Relaxed structures: Pnma LaGaO3(001) on Pm-3m LaAlO3(110)

1 cell of LaGaO3(001) on 2 of LaAlO3(110), with [100] along [1-10]; the film is strained by −2.8% and −2.9% in the plane and +2.2% along its normal. The learned potential PET-MAD placed the film on the substrate, for up to three pairs of terminations. DFT then relaxed up to 6 Å on each side of the interface, with the rest of the substrate held and the rest of the film rigid, and the same atoms of each slab alone.

The interface (14 Al, 14 Ga, 28 La and 84 O atoms), relaxed in r2SCAN+rVV10:
140
Lattice="0 5.3384 0 -7.5497 0 0 0 0 51.2" pbc="T T F"
O -5.662 4.324 6.77
O -1.887 4.324 6.77
O -7.549 2.528 7.67
O -3.774 2.528 7.67
La -3.774 5.275 7.734
La 0.001 5.275 7.734
Al -5.661 2.824 7.843
Al -1.886 2.824 7.843
O -5.661 1.278 8.978
O -1.886 1.278 8.978
O -5.662 3.895 9.296
O -1.887 3.895 9.296
Al -5.661 0.003 10.453
O -3.775 0.019 10.454
Al -1.887 0.003 10.453
O 0 0.019 10.454
La -3.777 2.647 10.479
La -0.002 2.647 10.479
O -5.662 1.38 11.747
O -1.887 1.38 11.747
O -5.66 4.064 11.862
O -1.885 4.064 11.862
La -3.775 0 13.13
La 0 0 13.13
Al -5.662 2.669 13.13
O -3.775 2.669 13.13
Al -1.887 2.669 13.13
O 0 2.669 13.13
O -5.662 1.335 14.464
O -1.887 1.335 14.464
O -5.662 4.004 14.464
O -1.887 4.004 14.464
Al -5.662 0 15.799
O -3.775 0 15.799
Al -1.887 0 15.799
O 0 0 15.799
La -3.775 2.669 15.799
La 0 2.669 15.799
O -5.662 1.335 17.134
O -1.887 1.335 17.134
O -5.662 4.004 17.134
O -1.887 4.004 17.134
La -3.775 0 18.468
La 0 0 18.468
Al -5.662 2.669 18.468
O -3.775 2.669 18.468
Al -1.887 2.669 18.468
O 0 2.669 18.468
O -5.704 1.338 19.81
O -1.846 1.336 19.808
O -5.7 4.006 19.803
O -1.85 4.005 19.804
O -3.775 0.006 21.016
La -3.775 2.667 21.137
La 0 2.67 21.119
Al -5.643 5.336 21.141
Al -1.907 5.337 21.141
O 0 5.333 21.242
O -5.551 1.322 22.493
O -2 1.324 22.49
O -5.54 3.998 22.474
O -2.01 4 22.477
O 0 2.675 23.574
La 0 0.005 23.803
Al -5.684 2.67 23.815
Al -1.867 2.669 23.815
La -3.775 5.332 23.788
O -3.775 2.661 24.013
O -5.859 3.993 25.145
O -5.872 1.382 25.184
O -1.678 1.376 25.178
O -1.693 3.987 25.151
O -3.775 0.025 26.187
La -3.775 2.653 26.534
La 0 2.682 26.534
Ga -5.653 5.336 26.559
Ga -1.897 5.337 26.558
O -0.001 5.33 26.89
O -5.38 3.965 27.918
O -2.168 3.977 27.93
O -5.398 1.297 28.003
O -2.156 1.308 27.99
O 0 2.66 28.944
La -3.775 5.315 29.346
La -0.001 0.041 29.355
Ga -5.664 2.678 29.362
Ga -1.886 2.676 29.36
O -3.775 2.673 29.765
O -5.949 4.08 30.689
O -1.604 4.06 30.709
O -5.949 1.405 30.833
O -1.599 1.384 30.812
O -3.777 0.03 31.76
Ga -5.662 0.001 32.169
Ga -1.887 0 32.168
La -3.772 2.608 32.171
La -0.003 2.731 32.166
O -7.547 5.316 32.575
O -5.379 3.894 33.465
O -2.157 3.934 33.497
O -5.38 1.226 33.689
O -2.156 1.266 33.656
O -7.547 2.65 34.577
La -0.003 0.062 34.987
Ga -5.662 2.67 34.986
Ga -1.887 2.67 34.986
La -3.77 5.279 34.982
O -3.776 2.697 35.393
O -5.942 4.118 36.281
O -1.616 4.077 36.313
O -5.944 1.447 36.507
O -1.617 1.406 36.473
O -3.777 0.03 37.394
Ga -5.662 0.001 37.803
Ga -1.887 0 37.802
La -3.772 2.608 37.805
La -0.003 2.731 37.8
O -7.547 5.316 38.209
O -5.379 3.894 39.099
O -2.157 3.934 39.13
O -5.36 1.229 39.315
O -2.182 1.261 39.288
O -7.545 2.587 40.236
La -0.003 0.074 40.598
Ga -5.653 2.652 40.617
Ga -1.889 2.656 40.619
La -3.768 5.309 40.674
O -3.771 2.747 41.016
O -5.924 4.134 41.819
O -1.607 4.117 41.841
O -1.708 1.37 42.143
O -5.835 1.383 42.163
O -3.769 0.151 43.374
La -3.772 2.658 43.443
Ga -5.733 5.162 43.409
Ga -1.812 5.158 43.419
La 0 2.666 43.523
O 0 0.271 43.934
O -5.613 3.582 44.451
O -1.937 3.576 44.463

The strained slab of Pnma LaGaO3(001) alone (14 Ga, 14 La and 42 O atoms), relaxed in r2SCAN+rVV10:
70
Lattice="0 5.3384 0 -7.5497 0 0 0 0 32" pbc="T T F"
O -5.712 1.754 6.543
O -1.833 1.76 6.536
O -3.772 5.088 7.076
La -3.772 2.681 7.449
La -7.548 2.705 7.525
Ga -5.592 0.182 7.58
Ga -1.956 0.186 7.575
O -0.001 5.209 7.622
O -5.495 3.963 8.81
O -2.053 3.972 8.824
O -5.396 1.214 9.167
O -2.165 1.225 9.154
O -0.001 2.591 9.965
La -0.005 0.04 10.305
Ga -5.671 2.691 10.367
Ga -1.881 2.688 10.364
La -3.774 5.273 10.39
O -3.776 2.773 10.739
O -5.967 4.121 11.654
O -1.588 4.099 11.675
O -1.629 1.43 11.871
O -5.916 1.454 11.896
O -3.777 0.032 12.77
Ga -5.662 0.002 13.179
Ga -1.888 0.002 13.179
La -3.772 2.61 13.182
La -0.004 2.732 13.177
O -7.548 5.317 13.586
O -5.38 3.896 14.475
O -2.158 3.936 14.507
O -5.381 1.227 14.699
O -2.157 1.267 14.666
O -7.548 2.651 15.588
La -0.004 0.063 15.998
Ga -5.662 2.672 15.997
Ga -1.887 2.672 15.996
La -3.771 5.28 15.993
O -3.777 2.698 16.403
O -5.943 4.119 17.291
O -1.617 4.078 17.324
O -5.945 1.449 17.517
O -1.617 1.408 17.484
O -3.777 0.032 18.404
Ga -5.662 0.002 18.813
Ga -1.888 0.002 18.812
La -3.772 2.61 18.816
La -0.004 2.732 18.81
O -7.548 5.317 19.22
O -5.38 3.896 20.109
O -2.158 3.936 20.141
O -5.361 1.231 20.326
O -2.183 1.263 20.299
O -7.546 2.588 21.246
La -0.004 0.075 21.609
Ga -5.653 2.653 21.627
Ga -1.89 2.657 21.629
La -3.769 5.31 21.684
O -3.772 2.749 22.026
O -5.925 4.135 22.83
O -1.608 4.118 22.851
O -5.835 1.384 23.173
O -1.709 1.372 23.154
O -3.77 0.153 24.384
Ga -5.734 5.163 24.419
Ga -1.813 5.159 24.429
La -3.772 2.659 24.453
La -0.001 2.667 24.534
O -0.001 0.273 24.944
O -5.614 3.583 25.462
O -1.937 3.577 25.473

The interface (14 Al, 14 Ga, 28 La and 84 O atoms), relaxed in r2SCAN+rVV10:
140
Lattice="0 5.3384 0 -7.5497 0 0 0 0 51.2" pbc="T T F"
O -5.662 4.324 6.756
O -1.887 4.324 6.756
O -7.549 2.528 7.657
O -3.774 2.528 7.657
La -3.774 5.275 7.721
La 0.001 5.275 7.721
Al -5.661 2.824 7.83
Al -1.886 2.824 7.83
O -5.661 1.278 8.965
O -1.886 1.278 8.965
O -5.662 3.895 9.283
O -1.887 3.895 9.283
Al -5.661 0.003 10.44
O -3.775 0.019 10.441
Al -1.887 0.003 10.44
O 0 0.019 10.441
La -3.777 2.647 10.466
La -0.002 2.647 10.466
O -5.662 1.38 11.734
O -1.887 1.38 11.734
O -5.66 4.064 11.849
O -1.885 4.064 11.849
La -3.775 0 13.117
La 0 0 13.117
Al -5.662 2.669 13.117
O -3.775 2.669 13.117
Al -1.887 2.669 13.117
O 0 2.669 13.117
O -5.662 1.335 14.451
O -1.887 1.335 14.451
O -5.662 4.004 14.451
O -1.887 4.004 14.451
Al -5.662 0 15.786
O -3.775 0 15.786
Al -1.887 0 15.786
O 0 0 15.786
La -3.775 2.669 15.786
La 0 2.669 15.786
O -5.662 1.335 17.12
O -1.887 1.335 17.12
O -5.662 4.004 17.12
O -1.887 4.004 17.12
La -3.775 0 18.455
La 0 0 18.455
Al -5.662 2.669 18.455
O -3.775 2.669 18.455
Al -1.887 2.669 18.455
O 0 2.669 18.455
O -5.623 1.337 19.797
O -1.927 1.337 19.797
O -5.622 4.005 19.79
O -1.928 4.005 19.791
O 0 5.337 21.003
La -3.774 2.669 21.105
La 0 2.666 21.123
Al -5.682 5.336 21.128
Al -1.868 5.336 21.128
O -3.775 0 21.229
O -5.781 1.321 22.478
O -1.769 1.321 22.479
O -5.779 3.998 22.463
O -1.77 3.998 22.462
O -3.775 2.661 23.561
La -3.774 0.003 23.789
Al -5.641 2.667 23.802
Al -1.908 2.668 23.802
La -7.549 5.33 23.776
O 0 2.667 24.002
O -5.459 3.985 25.137
O -2.091 3.988 25.133
O -5.458 1.375 25.167
O -2.09 1.377 25.171
O 0 0.009 26.174
La -7.548 2.648 26.522
La -3.774 2.677 26.521
Ga -5.671 5.332 26.545
Ga -1.877 5.331 26.546
O -3.774 5.333 26.878
O -5.937 3.969 27.917
O -1.609 3.96 27.907
O -5.935 1.301 27.978
O -1.617 1.291 27.989
O -3.774 2.647 28.932
La -3.774 0.032 29.342
Ga -5.66 2.667 29.348
Ga -1.888 2.67 29.349
La -7.548 5.306 29.334
O -7.548 2.669 29.753
O -5.375 4.051 30.697
O -2.174 4.07 30.678
O -5.373 1.376 30.8
O -2.171 1.395 30.82
O 0 0.021 31.747
La -7.545 2.599 32.159
La -3.777 2.722 32.154
Ga -5.66 5.33 32.156
Ga -1.885 5.33 32.156
O -3.771 5.307 32.563
O -5.931 3.925 33.484
O -1.603 3.885 33.452
O -5.929 1.256 33.643
O -1.604 1.216 33.676
O -3.77 2.641 34.565
La -3.776 0.053 34.975
Ga -5.66 2.661 34.973
Ga -1.885 2.661 34.974
La -7.544 5.269 34.97
O 0 2.688 35.38
O -5.389 4.068 36.301
O -2.166 4.109 36.268
O -5.39 1.397 36.461
O -2.168 1.438 36.495
O 0 0.021 37.381
La -7.545 2.599 37.793
La -3.777 2.722 37.788
Ga -5.66 5.33 37.79
Ga -1.885 5.33 37.79
O -3.771 5.307 38.197
O -5.931 3.925 39.118
O -1.603 3.885 39.086
O -5.941 1.299 39.179
O -1.638 1.194 39.346
O -3.765 2.665 40.238
Ga -5.656 2.648 40.599
Ga -1.879 2.643 40.61
La -7.516 5.288 40.633
La -3.766 5.334 40.581
O -7.545 2.651 40.953
O -5.435 1.182 41.79
O -2.059 4.171 41.753
O -5.464 3.917 42.158
O -2.087 1.44 42.293
O -7.531 5.322 43.286
Ga -5.614 0.225 43.398
La -0.012 2.671 43.39
Ga -1.945 5.129 43.388
La -3.796 2.691 43.574
O -3.804 5.289 43.849
O -5.745 1.803 44.475
O -1.811 3.574 44.469

The strained slab of Pnma LaGaO3(001) alone (14 Ga, 14 La and 42 O atoms), relaxed in r2SCAN+rVV10:
70
Lattice="0 5.3384 0 -7.5497 0 0 0 0 33.6" pbc="T T F"
O -1.959 1.752 7.317
O -5.584 3.568 7.303
O -7.541 0.009 7.964
La -7.542 2.661 8.19
Ga -1.835 0.2 8.396
La -3.771 2.667 8.368
Ga -5.708 5.127 8.38
O -3.778 0.003 8.49
O -5.844 1.444 9.523
O -1.704 3.875 9.481
O -1.709 1.139 10.044
O -5.843 4.175 10.008
O -3.771 2.652 10.816
La -3.792 0.017 11.124
Ga -5.656 2.67 11.163
Ga -1.892 2.674 11.168
La -7.545 5.325 11.198
O 0.001 2.667 11.511
O -2.126 4.151 12.41
O -5.417 1.273 12.51
O -5.382 3.943 12.643
O -2.14 1.483 12.749
O 0 0.02 13.576
La -7.545 2.598 13.987
La -3.777 2.721 13.982
Ga -5.66 5.328 13.984
Ga -1.885 5.329 13.985
O -3.771 5.306 14.391
O -5.931 3.924 15.312
O -1.603 3.884 15.28
O -1.604 1.215 15.505
O -5.929 1.255 15.472
O -3.77 2.64 16.393
La -3.776 0.051 16.803
Ga -5.66 2.66 16.802
Ga -1.885 2.66 16.802
La -7.544 5.268 16.798
O 0 2.687 17.209
O -5.389 4.067 18.129
O -2.166 4.107 18.096
O -5.39 1.396 18.289
O -2.168 1.437 18.323
O 0 0.02 19.21
La -7.545 2.598 19.621
La -3.777 2.721 19.616
Ga -5.66 5.328 19.618
Ga -1.885 5.329 19.619
O -3.771 5.306 20.025
O -5.931 3.924 20.946
O -1.603 3.884 20.914
O -5.941 1.298 21.007
O -1.638 1.192 21.174
O -3.765 2.664 22.067
Ga -5.656 2.647 22.428
Ga -1.879 2.642 22.438
La -3.766 5.333 22.409
La -7.516 5.287 22.462
O -7.545 2.65 22.782
O -5.435 1.181 23.619
O -2.059 4.17 23.582
O -5.464 3.916 23.987
O -2.087 1.439 24.122
O -7.531 5.32 25.115
Ga -5.614 0.223 25.226
La -0.012 2.67 25.219
Ga -1.945 5.128 25.216
La -3.796 2.689 25.402
O -3.804 5.288 25.678
O -5.745 1.802 26.304
O -1.811 3.573 26.297
